Relaxed structures from a DFT study of Mg in place of Ga paired with Hf in place of Ga at the 180° domain wall on (10-10) in wurtzite GaN

They can include metastable forms and reference structures, such as a clean host or a free molecule. Learned potentials proposed many of the starting structures, and made any amorphous part.

The defect with the wall at one place (Ga106HfMgN108), relaxed in r2SCAN+rVV10:
216
Lattice="10.3488 0 0 0 9.5308 0 0.0003 1.5883 24.8542" pbc="T T T"
N 2.863 2.294 0.973
Ga 4.842 2.294 0.979
N 8.036 2.294 0.974
Ga 10.015 2.293 0.978
N 2.863 5.471 0.973
Ga 4.841 5.471 0.978
N 8.036 5.471 0.973
Ga 10.015 5.471 0.976
N 2.863 8.649 0.972
Ga 4.842 8.649 0.978
N 8.036 8.648 0.972
Ga 10.016 8.649 0.976
Ga 2.234 0.705 1.845
Ga 7.408 0.705 1.846
Ga 2.234 3.882 1.845
Ga 7.408 3.882 1.845
Ga 2.234 7.06 1.843
Ga 7.407 7.06 1.844
N 0.294 0.705 1.864
N 5.468 0.706 1.867
N 0.294 3.882 1.862
N 5.468 3.883 1.867
N 0.295 7.06 1.859
N 5.468 7.06 1.866
N 2.869 0.705 3.693
Ga 4.813 0.705 3.697
N 8.043 0.704 3.693
Ga 9.988 0.704 3.692
N 2.869 3.882 3.692
Ga 4.813 3.882 3.697
N 8.042 3.882 3.692
Ga 9.988 3.881 3.69
N 2.869 7.059 3.689
Ga 4.814 7.059 3.696
N 8.042 7.059 3.691
Ga 9.987 7.059 3.685
N 0.281 2.293 4.6
Ga 2.231 2.293 4.599
N 5.455 2.293 4.61
Ga 7.404 2.293 4.599
N 0.282 5.472 4.594
Ga 2.232 5.472 4.596
N 5.455 5.471 4.608
Ga 7.403 5.471 4.598
N 0.282 8.644 4.597
Ga 2.232 8.646 4.598
N 5.455 8.647 4.609
Ga 7.404 8.646 4.599
N 2.864 2.293 6.44
Ga 4.813 2.293 6.44
N 8.04 2.293 6.44
Ga 9.988 2.292 6.425
N 2.866 5.473 6.435
Ga 4.814 5.472 6.438
N 8.038 5.471 6.437
Ga 9.986 5.477 6.417
N 2.866 8.644 6.437
Ga 4.814 8.645 6.439
N 8.039 8.644 6.439
Ga 9.987 8.637 6.421
N 0.279 0.695 7.325
Ga 2.228 0.701 7.343
Ga 7.398 0.702 7.345
N 0.279 3.891 7.325
Ga 2.228 3.886 7.343
Ga 7.396 3.884 7.344
N 0.277 7.054 7.346
N 5.451 0.704 7.357
N 5.451 3.882 7.357
Ga 2.227 7.057 7.352
N 5.45 7.058 7.36
Ga 7.397 7.058 7.352
Ga 9.987 0.672 9.14
Ga 9.982 3.911 9.136
N 2.866 0.694 9.181
Ga 4.813 0.694 9.19
N 8.036 0.704 9.188
N 2.866 3.894 9.18
Ga 4.813 3.892 9.19
N 8.034 3.88 9.187
N 2.861 7.056 9.189
Ga 4.812 7.059 9.195
N 8.038 7.056 9.188
Ga 9.987 7.051 9.177
N 0.306 2.296 9.987
Ga 2.266 2.293 10.07
N 5.424 2.293 10.11
Ga 7.357 2.291 10.073
N 0.27 5.463 10.11
Ga 2.222 5.472 10.106
N 5.45 5.471 10.113
Ga 7.393 5.473 10.102
N 0.272 8.635 10.085
Ga 2.22 8.643 10.105
N 5.451 8.645 10.112
Ga 7.393 8.642 10.103
N 2.836 2.302 11.936
N 7.975 2.293 11.94
Hf 10.021 2.309 11.937
N 2.875 5.482 11.937
N 8.045 5.468 11.938
N 2.877 8.641 11.931
N 8.046 8.647 11.936
Ga 9.991 8.616 11.938
Ga 4.799 2.292 11.967
Ga 4.812 5.483 11.96
Ga 9.987 5.514 11.964
Ga 4.812 8.642 11.962
N 5.407 3.886 12.85
Ga 7.375 3.909 12.849
N 0.272 7.066 12.847
Ga 2.25 7.066 12.845
N 5.444 7.06 12.843
Ga 7.421 7.06 12.842
N 0.31 10.177 12.783
N 5.421 10.234 12.848
Ga 2.302 3.912 12.875
N 0.303 3.969 12.9
Ga 2.286 10.212 12.876
Ga 7.387 10.208 12.857
N 2.349 3.888 14.796
Ga 5.506 3.887 14.811
N 7.479 3.893 14.772
Ga 0.339 7.072 14.816
N 2.325 7.06 14.776
Ga 5.52 7.061 14.8
N 7.49 7.056 14.773
Mg 0.345 10.221 14.829
N 2.421 10.239 14.763
Ga 5.496 10.237 14.809
N 7.49 10.238 14.783
Ga 0.373 3.905 14.866
Ga 2.958 2.281 15.669
N 4.902 2.303 15.693
Ga 8.135 2.308 15.669
N 10.043 2.367 15.713
Ga 2.953 5.486 15.678
N 4.89 5.478 15.686
Ga 8.13 5.475 15.662
N 10.066 5.486 15.694
N 4.899 8.638 15.689
Ga 8.135 8.639 15.675
N 10.036 8.576 15.735
Ga 2.952 8.655 15.662
Ga 0.354 2.305 17.513
N 2.31 2.297 17.51
Ga 5.544 2.297 17.527
N 7.483 2.297 17.512
Ga 0.358 5.481 17.535
N 2.308 5.476 17.513
Ga 5.544 5.475 17.524
N 7.489 5.473 17.505
Ga 0.356 8.637 17.519
N 2.312 8.647 17.509
Ga 5.541 8.648 17.525
N 7.478 8.649 17.517
Ga 2.945 3.884 18.421
N 4.896 3.888 18.429
Ga 8.128 3.884 18.421
N 10.074 3.893 18.448
Ga 2.946 7.064 18.425
N 4.896 7.059 18.432
Ga 8.126 7.063 18.424
Ga 2.942 10.238 18.419
N 4.893 10.239 18.428
Ga 8.126 10.238 18.419
N 10.073 10.239 18.43
N 10.071 7.056 18.458
Ga 0.362 3.887 20.271
N 2.312 3.885 20.262
Ga 5.536 3.885 20.262
N 7.485 3.885 20.26
Ga 0.362 7.059 20.277
N 2.312 7.061 20.265
Ga 5.536 7.061 20.264
N 7.484 7.06 20.262
Ga 0.36 10.239 20.259
N 2.31 10.238 20.261
Ga 5.536 10.238 20.26
N 7.485 10.238 20.259
Ga 2.954 2.295 21.163
N 4.899 2.296 21.176
Ga 8.129 2.296 21.162
N 10.074 2.295 21.18
Ga 2.955 5.472 21.166
N 4.9 5.472 21.179
Ga 8.13 5.472 21.165
N 10.074 5.471 21.19
Ga 2.954 8.651 21.164
N 4.899 8.65 21.177
Ga 8.129 8.65 21.163
N 10.073 8.652 21.182
Ga 0.363 2.295 23.015
N 2.303 2.295 23.003
Ga 5.538 2.295 23.014
N 7.477 2.295 23.002
Ga 0.363 5.471 23.022
N 2.304 5.471 23.006
Ga 5.538 5.472 23.016
N 7.477 5.471 23.005
N 2.303 8.649 23.004
Ga 5.537 8.649 23.015
N 7.477 8.649 23.003
Ga 0.363 8.65 23.017
Ga 2.932 3.882 23.883
N 4.911 3.883 23.897
Ga 8.106 3.883 23.883
N 10.085 3.881 23.898
Ga 2.932 7.06 23.883
N 4.911 7.061 23.896
Ga 8.106 7.061 23.882
N 10.084 7.061 23.897
Ga 2.932 10.238 23.882
N 4.911 10.238 23.896
Ga 8.105 10.238 23.881
N 10.084 10.238 23.896

The defect with the wall at one place (Ga106HfMgN108), relaxed in r2SCAN+rVV10:
216
Lattice="10.3488 0 0 0 9.5308 0 0.0003 1.5883 24.8542" pbc="T T T"
N 2.866 2.294 0.974
Ga 4.844 2.294 0.98
N 8.038 2.294 0.973
Ga 10.018 2.293 0.979
N 2.866 5.471 0.974
Ga 4.844 5.471 0.979
N 8.038 5.471 0.972
Ga 10.018 5.471 0.977
N 2.866 8.649 0.973
Ga 4.844 8.649 0.979
N 8.039 8.648 0.972
Ga 10.018 8.649 0.977
Ga 2.236 0.706 1.846
Ga 7.41 0.705 1.845
Ga 2.236 3.882 1.845
Ga 7.41 3.882 1.845
Ga 2.237 7.06 1.843
Ga 7.41 7.06 1.843
N 0.296 0.705 1.865
N 5.47 0.706 1.868
N 0.296 3.882 1.863
N 5.47 3.883 1.867
N 0.297 7.06 1.861
N 5.47 7.06 1.866
N 2.87 0.705 3.693
Ga 4.815 0.705 3.698
N 8.044 0.705 3.693
Ga 9.989 0.704 3.693
N 2.87 3.882 3.692
Ga 4.814 3.882 3.697
N 8.043 3.882 3.692
Ga 9.989 3.882 3.691
N 2.87 7.059 3.69
Ga 4.815 7.059 3.695
N 8.044 7.059 3.691
Ga 9.988 7.059 3.687
N 0.282 2.293 4.602
Ga 2.232 2.293 4.599
N 5.455 2.294 4.61
Ga 7.405 2.293 4.6
N 0.282 5.473 4.596
Ga 2.232 5.472 4.597
N 5.456 5.471 4.607
Ga 7.404 5.471 4.598
N 0.282 8.644 4.599
Ga 2.232 8.646 4.598
N 5.456 8.647 4.609
Ga 7.404 8.646 4.599
N 2.864 2.293 6.44
Ga 4.813 2.293 6.439
N 8.039 2.293 6.44
Ga 9.987 2.293 6.427
N 2.866 5.473 6.435
Ga 4.813 5.473 6.436
N 8.038 5.472 6.437
Ga 9.985 5.477 6.419
N 2.865 8.644 6.437
Ga 4.814 8.645 6.438
N 8.039 8.645 6.439
Ga 9.986 8.637 6.423
N 0.278 0.696 7.329
Ga 2.227 0.701 7.345
Ga 7.397 0.702 7.346
N 0.277 3.89 7.328
Ga 2.227 3.886 7.343
Ga 7.396 3.884 7.345
N 0.276 7.055 7.349
N 5.45 0.704 7.356
N 5.45 3.883 7.355
Ga 2.226 7.058 7.352
N 5.449 7.058 7.358
Ga 7.397 7.058 7.353
Ga 9.982 0.672 9.142
Ga 9.978 3.911 9.139
N 2.862 0.694 9.182
Ga 4.81 0.694 9.187
N 8.033 0.705 9.188
N 2.863 3.894 9.179
Ga 4.81 3.893 9.186
N 8.031 3.881 9.187
N 2.859 7.057 9.188
Ga 4.809 7.058 9.191
N 8.035 7.056 9.188
Ga 9.983 7.052 9.178
N 0.301 2.296 9.998
Ga 2.264 2.295 10.074
N 5.422 2.295 10.105
Ga 7.359 2.292 10.08
N 0.268 5.465 10.111
Ga 2.223 5.474 10.11
N 5.448 5.472 10.112
Ga 7.394 5.473 10.11
N 0.268 8.637 10.092
Ga 2.219 8.642 10.109
N 5.449 8.645 10.108
Ga 7.395 8.643 10.109
N 2.825 2.306 11.94
N 7.966 2.292 11.94
Hf 10.014 2.304 11.944
N 2.865 5.484 11.938
N 8.033 5.468 11.944
N 2.868 8.634 11.934
Ga 4.809 8.638 11.948
N 8.03 8.649 11.939
Ga 9.983 8.618 11.941
Ga 4.797 2.297 11.954
Ga 4.812 5.482 11.952
Ga 9.982 5.514 11.958
N 0.327 10.176 12.816
Ga 2.265 3.918 12.891
N 5.424 3.887 12.871
Ga 7.358 3.907 12.883
N 0.308 3.967 12.924
N 0.274 7.064 12.876
Ga 2.22 7.064 12.872
N 5.452 7.06 12.869
Ga 7.395 7.063 12.87
Ga 2.258 10.209 12.875
N 5.404 10.235 12.861
Ga 7.346 10.21 12.891
N 2.883 3.895 14.712
Ga 4.813 3.888 14.74
N 8.041 3.888 14.695
N 2.879 7.056 14.694
Ga 4.813 7.061 14.725
N 8.044 7.061 14.695
Ga 9.991 7.07 14.748
N 2.868 10.237 14.709
Ga 4.809 10.237 14.737
N 7.973 10.239 14.685
Ga 9.986 3.905 14.795
Mg 9.995 10.214 14.772
Ga 2.229 2.304 15.6
N 5.43 2.302 15.606
Ga 7.418 2.282 15.584
N 0.289 2.364 15.64
N 0.264 5.489 15.624
Ga 2.239 5.481 15.6
N 5.447 5.476 15.603
Ga 7.423 5.48 15.594
Ga 2.232 8.637 15.607
N 5.429 8.643 15.606
Ga 7.418 8.66 15.586
N 0.298 8.569 15.661
N 2.34 2.293 17.547
Ga 5.518 2.298 17.548
N 7.497 2.298 17.529
N 2.325 5.475 17.54
Ga 5.522 5.474 17.549
N 7.502 5.473 17.532
Ga 5.516 8.648 17.547
N 7.496 8.648 17.531
Ga 0.351 2.308 17.551
Ga 0.344 5.48 17.564
Ga 0.354 8.633 17.56
N 2.345 8.653 17.554
Ga 2.954 3.884 18.415
N 4.896 3.887 18.434
Ga 8.13 3.883 18.41
Ga 2.956 7.062 18.42
N 4.897 7.058 18.436
Ga 8.129 7.064 18.413
Ga 2.961 10.24 18.42
N 4.902 10.239 18.435
Ga 8.134 10.238 18.404
N 10.073 10.238 18.435
N 10.067 3.892 18.451
N 10.065 7.055 18.462
Ga 0.37 3.886 20.277
N 2.318 3.886 20.263
Ga 5.545 3.885 20.269
N 7.491 3.884 20.257
Ga 0.37 7.059 20.283
N 2.318 7.059 20.267
Ga 5.546 7.061 20.271
N 7.49 7.061 20.26
Ga 0.371 10.239 20.266
N 2.318 10.239 20.266
Ga 5.549 10.238 20.268
N 7.495 10.238 20.255
Ga 2.958 2.296 21.163
N 4.905 2.296 21.176
Ga 8.134 2.295 21.159
N 10.079 2.295 21.18
Ga 2.959 5.472 21.166
N 4.905 5.472 21.179
Ga 8.133 5.472 21.162
N 10.078 5.471 21.19
Ga 2.958 8.65 21.164
N 4.905 8.65 21.177
Ga 8.134 8.65 21.16
N 10.079 8.652 21.182
Ga 0.368 2.295 23.017
N 2.308 2.296 23.005
Ga 5.543 2.295 23.016
N 7.482 2.295 23.001
Ga 0.368 5.471 23.023
N 2.308 5.471 23.007
Ga 5.542 5.471 23.018
N 7.481 5.471 23.003
N 2.308 8.649 23.006
Ga 5.542 8.649 23.016
N 7.482 8.649 23.002
Ga 0.368 8.65 23.019
Ga 2.936 3.883 23.884
N 4.915 3.883 23.897
Ga 8.109 3.883 23.881
N 10.088 3.882 23.899
Ga 2.936 7.06 23.883
N 4.915 7.061 23.897
Ga 8.109 7.06 23.881
N 10.088 7.061 23.897
Ga 2.935 10.238 23.882
N 4.915 10.238 23.896
Ga 8.109 10.238 23.88
N 10.088 10.238 23.897
